Relaxed structures from a DFT study of these cases:
- interstitial F in Ta (Im-3m)
- off-center F on Ta's site in Ta (Im-3m)

They can include metastable forms and reference structures, such as a clean host or a free molecule. Learned potentials proposed many of the starting structures, and made any amorphous part.

A periodic cell (1 F and 216 Ta atoms), relaxed in r2SCAN:
217
Lattice="-9.9163 9.9163 9.9163 9.9163 -9.9163 9.9163 9.9163 9.9163 -9.9163" pbc="T T T"
Ta 6.614 6.614 -6.612
Ta 9.918 6.607 -6.606
Ta 13.22 6.607 -6.606
Ta 6.607 9.918 -6.606
Ta 6.607 13.22 -6.606
Ta 9.881 9.881 -6.546
Ta 11.569 8.246 -4.926
Ta 8.256 8.256 -4.94
Ta 8.246 11.569 -4.926
Ta 6.608 6.608 -3.304
Ta 9.918 6.6 -3.299
Ta 13.22 6.6 -3.299
Ta 6.6 9.918 -3.299
Ta 9.906 9.906 -3.275
Ta 6.6 13.22 -3.299
Ta 8.257 1.653 -1.65
Ta 11.569 1.653 -1.652
Ta 14.881 1.653 -1.65
Ta 4.965 4.965 -1.654
Ta 1.653 8.257 -1.65
Ta 1.653 11.569 -1.652
Ta 1.653 14.881 -1.65
Ta 11.569 4.948 -1.649
Ta 8.262 4.952 -1.649
Ta 14.876 4.952 -1.649
Ta 4.952 8.262 -1.649
Ta 8.258 8.258 -1.648
Ta 11.569 8.251 -1.642
Ta 4.948 11.569 -1.649
Ta 8.251 11.569 -1.642
Ta 4.952 14.876 -1.649
Ta 6.594 0 0
Ta 9.911 0.007 0
Ta 13.227 0.007 0
Ta 16.544 0 0
F 1.653 1.653 0
Ta 3.35 3.35 0
Ta 6.594 3.306 0
Ta 9.911 3.298 0
Ta 13.227 3.298 0
Ta 0 6.594 0
Ta 3.306 6.594 0
Ta 6.614 6.614 0
Ta 9.915 6.6 0
Ta 13.223 6.6 0
Ta 0.007 9.911 0
Ta 3.298 9.911 0
Ta 6.6 9.915 0
Ta 9.913 9.913 0
Ta 0.007 13.227 0
Ta 3.298 13.227 0
Ta 6.6 13.223 0
Ta 0 16.544 0
Ta 8.262 -1.647 1.649
Ta 11.569 -1.643 1.649
Ta 14.876 -1.647 1.649
Ta 11.569 4.948 1.649
Ta 8.262 4.952 1.649
Ta 14.876 4.952 1.649
Ta -1.647 8.262 1.649
Ta 4.952 8.262 1.649
Ta 8.258 8.258 1.648
Ta 11.569 8.251 1.642
Ta -1.643 11.569 1.649
Ta 4.948 11.569 1.649
Ta 8.251 11.569 1.642
Ta -1.647 14.876 1.649
Ta 4.952 14.876 1.649
Ta 1.653 -1.651 1.669
Ta -1.651 1.653 1.669
Ta 4.957 1.653 1.669
Ta 8.257 1.653 1.65
Ta 11.569 1.653 1.652
Ta 14.881 1.653 1.65
Ta 1.653 4.957 1.669
Ta 4.965 4.965 1.654
Ta 1.653 8.257 1.65
Ta 1.653 11.569 1.652
Ta 1.653 14.881 1.65
Ta 1.653 1.653 2.066
Ta 6.608 -3.302 3.304
Ta 9.918 -3.295 3.299
Ta 13.22 -3.295 3.299
Ta 6.615 0.001 3.311
Ta 9.914 0.005 3.303
Ta 13.224 0.005 3.303
Ta 6.615 3.304 3.311
Ta 9.914 3.301 3.303
Ta 13.224 3.301 3.303
Ta -3.302 6.608 3.304
Ta 0.001 6.615 3.311
Ta 3.304 6.615 3.311
Ta 6.608 6.608 3.304
Ta 9.918 6.6 3.299
Ta 13.22 6.6 3.299
Ta -3.295 9.918 3.299
Ta 0.005 9.914 3.303
Ta 3.301 9.914 3.303
Ta 6.6 9.918 3.299
Ta 9.906 9.906 3.275
Ta -3.295 13.22 3.299
Ta 0.005 13.224 3.303
Ta 3.301 13.224 3.303
Ta 6.6 13.22 3.299
Ta 3.34 -0.035 3.37
Ta -0.035 3.34 3.37
Ta 3.34 3.34 3.37
Ta 11.569 8.246 4.926
Ta 8.256 8.256 4.94
Ta 8.246 11.569 4.926
Ta 4.966 -1.661 4.976
Ta 8.266 -1.65 4.958
Ta 14.872 -1.65 4.958
Ta 11.569 -1.645 4.955
Ta 1.653 1.653 5.018
Ta 4.976 1.653 4.99
Ta 8.271 1.653 4.962
Ta 11.569 1.653 4.958
Ta 14.867 1.653 4.962
Ta -1.661 4.966 4.976
Ta 1.653 4.976 4.99
Ta 4.966 4.966 4.976
Ta 8.266 4.956 4.958
Ta 11.569 4.951 4.955
Ta 14.872 4.956 4.958
Ta -1.65 8.266 4.958
Ta 1.653 8.271 4.962
Ta 4.956 8.266 4.958
Ta -1.645 11.569 4.955
Ta 1.653 11.569 4.958
Ta 4.951 11.569 4.955
Ta -1.65 14.872 4.958
Ta 1.653 14.867 4.962
Ta 4.956 14.872 4.958
Ta 9.881 9.881 6.546
Ta 6.614 -3.308 6.612
Ta 9.918 -3.301 6.606
Ta 13.22 -3.301 6.606
Ta 3.316 -0.011 6.641
Ta 6.622 0.001 6.617
Ta 9.921 -0.003 6.613
Ta 13.217 -0.003 6.613
Ta -0.011 3.316 6.641
Ta 3.316 3.316 6.641
Ta 6.622 3.304 6.617
Ta 9.921 3.308 6.613
Ta 13.217 3.308 6.613
Ta -3.308 6.614 6.612
Ta 0.001 6.622 6.617
Ta 3.304 6.622 6.617
Ta 6.614 6.614 6.612
Ta 9.918 6.607 6.606
Ta 13.22 6.607 6.606
Ta -3.301 9.918 6.606
Ta -0.003 9.921 6.613
Ta 3.308 9.921 6.613
Ta 6.607 9.918 6.606
Ta -3.301 13.22 6.606
Ta -0.003 13.217 6.613
Ta 3.308 13.217 6.613
Ta 6.607 13.22 6.606
Ta 11.569 -4.959 8.247
Ta -4.959 11.569 8.247
Ta 8.256 -4.951 8.263
Ta 4.963 -1.658 8.268
Ta 8.269 -1.654 8.267
Ta 1.653 1.653 8.266
Ta 4.971 1.653 8.274
Ta 8.274 1.653 8.268
Ta -1.658 4.963 8.268
Ta 1.653 4.971 8.274
Ta 4.963 4.963 8.268
Ta 8.269 4.959 8.267
Ta -4.951 8.256 8.263
Ta -1.654 8.269 8.267
Ta 1.653 8.274 8.268
Ta 4.959 8.269 8.267
Ta 8.256 8.256 8.263
Ta 6.628 -6.611 9.916
Ta 9.872 -6.566 9.916
Ta 6.608 -3.302 9.916
Ta 3.309 -0.003 9.916
Ta 6.622 -0.001 9.916
Ta -0.003 3.309 9.916
Ta 3.309 3.309 9.916
Ta 6.622 3.306 9.916
Ta -6.611 6.628 9.916
Ta -3.302 6.608 9.916
Ta -0.001 6.622 9.916
Ta 3.306 6.622 9.916
Ta 6.608 6.608 9.916
Ta -6.566 9.872 9.916
Ta 9.872 9.872 9.916
Ta 8.256 -4.951 11.57
Ta 4.963 -1.658 11.565
Ta 1.653 1.653 11.566
Ta 4.971 1.653 11.558
Ta -1.658 4.963 11.565
Ta 1.653 4.971 11.558
Ta 4.963 4.963 11.565
Ta -4.951 8.256 11.57
Ta 8.256 8.256 11.57
Ta 3.316 -0.011 13.191
Ta -0.011 3.316 13.191
Ta 3.316 3.316 13.191
Ta 1.653 1.653 14.815
Ta 4.976 1.653 14.842
Ta 1.653 4.976 14.842
Ta 4.966 -1.661 14.857
Ta -1.661 4.966 14.857
Ta 4.966 4.966 14.857
Ta 3.34 -0.035 16.462
Ta -0.035 3.34 16.462
Ta 3.34 3.34 16.462
Ta 1.653 1.653 17.766
Ta 1.653 -1.651 18.164
Ta -1.651 1.653 18.164

A periodic cell (1 F and 215 Ta atoms), relaxed in r2SCAN:
216
Lattice="-9.9163 9.9163 9.9163 9.9163 -9.9163 9.9163 9.9163 9.9163 -9.9163" pbc="T T T"
Ta 8.278 11.533 -8.278
Ta 6.633 9.914 -6.633
Ta 6.616 13.208 -6.616
Ta 8.267 4.965 -4.966
Ta 11.566 4.965 -4.966
Ta 4.967 8.265 -4.967
Ta 8.257 8.252 -4.966
Ta 11.575 8.252 -4.966
Ta 4.962 11.562 -4.962
Ta 8.254 11.575 -4.968
Ta 4.957 14.873 -4.957
Ta 6.609 3.303 -3.304
Ta 9.916 3.307 -3.305
Ta 13.224 3.303 -3.304
Ta 3.309 6.609 -3.309
Ta 6.613 6.611 -3.311
Ta 9.916 6.615 -3.31
Ta 13.22 6.611 -3.311
Ta 3.309 9.916 -3.309
Ta 6.617 9.915 -3.308
Ta 9.916 9.913 -3.304
Ta 3.305 13.222 -3.305
Ta 3.288 16.535 -3.288
Ta 8.266 1.654 -1.653
Ta 11.567 1.654 -1.653
Ta 1.667 4.98 -1.667
Ta 8.262 4.959 -1.655
Ta 11.571 4.959 -1.655
Ta 1.658 8.274 -1.658
Ta 4.963 8.261 -1.657
Ta 1.656 11.559 -1.656
Ta 4.961 11.572 -1.655
Ta 1.661 14.866 -1.661
Ta 4.956 4.953 -1.65
Ta 14.876 4.953 -1.65
Ta 8.264 8.263 -1.649
Ta 1.572 18.234 -1.572
Ta 3.374 -0.001 0
Ta 9.916 0.002 0
Ta 16.458 -0.001 0
F 0 1.305 0
Ta 3.286 3.292 0
Ta 6.61 3.301 0
Ta 9.916 3.311 0
Ta 13.222 3.301 0
Ta 0 3.527 0
Ta 0 6.627 0
Ta 3.312 6.618 0
Ta 6.613 6.611 0
Ta 9.916 6.607 0
Ta 13.219 6.611 0
Ta 0 9.915 0
Ta 3.316 9.917 0
Ta 6.609 9.917 0
Ta 0 13.203 0
Ta 3.304 13.22 0
Ta 0 16.427 0
Ta 3.279 16.545 0
Ta 1.638 1.617 1.638
Ta 4.956 4.953 1.65
Ta 14.876 4.953 1.65
Ta 8.264 8.263 1.649
Ta -1.572 18.234 1.572
Ta 1.572 18.234 1.572
Ta 8.268 -1.653 1.652
Ta 11.565 -1.653 1.652
Ta 4.948 1.658 1.662
Ta 8.266 1.654 1.653
Ta 11.567 1.654 1.653
Ta 14.884 1.658 1.662
Ta -1.667 4.98 1.667
Ta 1.667 4.98 1.667
Ta 8.262 4.959 1.655
Ta 11.571 4.959 1.655
Ta -1.658 8.274 1.658
Ta 1.658 8.274 1.658
Ta 4.963 8.261 1.657
Ta -1.656 11.559 1.656
Ta 1.656 11.559 1.656
Ta 4.961 11.572 1.655
Ta -1.661 14.866 1.661
Ta 1.661 14.866 1.661
Ta 3.283 -0.002 3.283
Ta 6.608 -0.002 3.3
Ta 9.916 0.001 3.308
Ta 13.224 -0.002 3.3
Ta 0 3.292 3.286
Ta 3.3 3.291 3.3
Ta 6.609 3.303 3.304
Ta 9.916 3.307 3.305
Ta 13.224 3.303 3.304
Ta -3.309 6.609 3.309
Ta 0 6.618 3.312
Ta 3.309 6.609 3.309
Ta 6.613 6.611 3.311
Ta 9.916 6.615 3.31
Ta 13.22 6.611 3.311
Ta -3.309 9.916 3.309
Ta 0 9.917 3.316
Ta 3.309 9.916 3.309
Ta 6.617 9.915 3.308
Ta 9.916 9.913 3.304
Ta -3.305 13.222 3.305
Ta 0 13.22 3.304
Ta 3.305 13.222 3.305
Ta -3.288 16.535 3.288
Ta 0 16.545 3.279
Ta 3.288 16.535 3.288
Ta 0 -0.001 3.374
Ta 4.95 -1.652 4.95
Ta 1.662 1.658 4.948
Ta 8.26 -1.655 4.953
Ta 11.573 -1.655 4.953
Ta 4.954 1.646 4.954
Ta 8.262 1.655 4.956
Ta 11.571 1.655 4.956
Ta -1.65 4.953 4.956
Ta 1.65 4.953 4.956
Ta 4.96 4.956 4.96
Ta 8.267 4.965 4.966
Ta 11.566 4.965 4.966
Ta -4.967 8.265 4.967
Ta -1.657 8.261 4.963
Ta 1.657 8.261 4.963
Ta 4.967 8.265 4.967
Ta 8.257 8.252 4.966
Ta 11.575 8.252 4.966
Ta -4.962 11.562 4.962
Ta -1.655 11.572 4.961
Ta 1.655 11.572 4.961
Ta 4.962 11.562 4.962
Ta 8.254 11.575 4.968
Ta -4.957 14.873 4.957
Ta 4.957 14.873 4.957
Ta 9.916 -6.624 6.631
Ta 6.608 -3.307 6.608
Ta 9.916 -3.299 6.605
Ta 3.3 -0.002 6.608
Ta 6.608 0 6.608
Ta 9.916 0 6.6
Ta -3.304 3.303 6.609
Ta 0 3.301 6.61
Ta 3.304 3.303 6.609
Ta 6.611 3.306 6.611
Ta 9.916 3.304 6.613
Ta -3.311 6.611 6.613
Ta 0 6.611 6.613
Ta 3.311 6.611 6.613
Ta 6.628 6.619 6.628
Ta 9.916 6.628 6.638
Ta -6.633 9.914 6.633
Ta -3.308 9.915 6.617
Ta 0 9.917 6.609
Ta 3.308 9.915 6.617
Ta 6.633 9.914 6.633
Ta -6.616 13.208 6.616
Ta 6.616 13.208 6.616
Ta 8.25 -4.936 8.25
Ta 1.652 -1.653 8.268
Ta 4.953 -1.655 8.26
Ta 8.259 -1.643 8.259
Ta 8.26 1.643 8.26
Ta -1.653 1.654 8.266
Ta 1.653 1.654 8.266
Ta 4.956 1.655 8.262
Ta 8.255 4.95 8.255
Ta -4.966 4.965 8.267
Ta -1.655 4.959 8.262
Ta 1.655 4.959 8.262
Ta 4.966 4.965 8.267
Ta -4.966 8.252 8.257
Ta -1.649 8.263 8.264
Ta 1.649 8.263 8.264
Ta 4.966 8.252 8.257
Ta 8.344 8.317 8.344
Ta -8.278 11.533 8.278
Ta 8.278 11.533 8.278
Ta -4.968 11.575 8.254
Ta 4.968 11.575 8.254
Ta 6.631 -6.624 9.916
Ta 6.605 -3.299 9.916
Ta 0 0.002 9.916
Ta 3.308 0.001 9.916
Ta 6.6 0 9.916
Ta -3.305 3.307 9.916
Ta 0 3.311 9.916
Ta 3.305 3.307 9.916
Ta 6.613 3.304 9.916
Ta -3.31 6.615 9.916
Ta 0 6.607 9.916
Ta 3.31 6.615 9.916
Ta 6.638 6.628 9.916
Ta -3.304 9.913 9.916
Ta 3.304 9.913 9.916
Ta 1.652 -1.653 11.565
Ta 4.953 -1.655 11.573
Ta -1.653 1.654 11.567
Ta 1.653 1.654 11.567
Ta 4.956 1.655 11.571
Ta -4.966 4.965 11.566
Ta -1.655 4.959 11.571
Ta 1.655 4.959 11.571
Ta 4.966 4.965 11.566
Ta -4.966 8.252 11.575
Ta 4.966 8.252 11.575
Ta 3.3 -0.002 13.224
Ta -3.304 3.303 13.224
Ta 0 3.301 13.222
Ta 3.304 3.303 13.224
Ta -3.311 6.611 13.22
Ta 0 6.611 13.219
Ta 3.311 6.611 13.22
Ta 1.662 1.658 14.884
Ta -1.65 4.953 14.876
Ta 1.65 4.953 14.876
Ta 0 -0.001 16.458
